Relaxed surfaces of Si16V16As15Te (P4mm)

Miller indices refer to the conventional cell with roughly a = 4.8 Å, c = 29.9 Å. A slab's termination, or an adsorbate's site, needn't be the most stable one. Unless it was free, the lattice is the bulk crystal's, which may come from another functional.

A (001) slab (15 As, 16 Si, 1 Te and 16 V atoms), relaxed in r2SCAN with the first 32 atoms held:
48
Lattice="4.8098 0 0 0 4.8098 0 0 0 42.6326" pbc="T T F"
V 0 0 12.132
V 2.405 2.405 12.135
As 2.405 0 13.119
As 0 2.405 13.119
As 0 0 14.829
As 2.405 2.405 14.83
V 2.405 0 15.804
V 0 2.405 15.804
Si 1.202 1.202 17.687
Si 3.607 1.202 17.687
Si 1.202 3.607 17.687
Si 3.607 3.607 17.687
V 0 0 19.565
V 2.405 2.405 19.565
As 2.405 0 20.544
As 0 2.405 20.544
As 0 0 22.252
As 2.405 2.405 22.252
V 2.405 0 23.231
V 0 2.405 23.231
Si 1.202 1.202 25.109
Si 3.607 1.202 25.109
Si 1.202 3.607 25.109
Si 3.607 3.607 25.109
V 0 0 26.992
V 2.405 2.405 26.992
As 2.405 0 27.966
As 0 2.405 27.966
As 0 0 29.68
As 2.405 2.405 29.677
V 2.405 0 30.662
V 0 2.405 30.662
Te 0 0 7.03
As 2.405 2.405 7.423
V 2.405 0 8.396
V 0 2.405 8.396
Si 1.203 1.203 10.249
Si 3.607 1.203 10.249
Si 1.203 3.607 10.249
Si 3.607 3.607 10.249
Si 1.202 1.202 32.545
Si 3.607 1.202 32.545
Si 1.202 3.607 32.545
Si 3.607 3.607 32.545
V 0 0 34.401
V 2.405 2.405 34.402
As 2.405 0 35.372
As 0 2.405 35.372
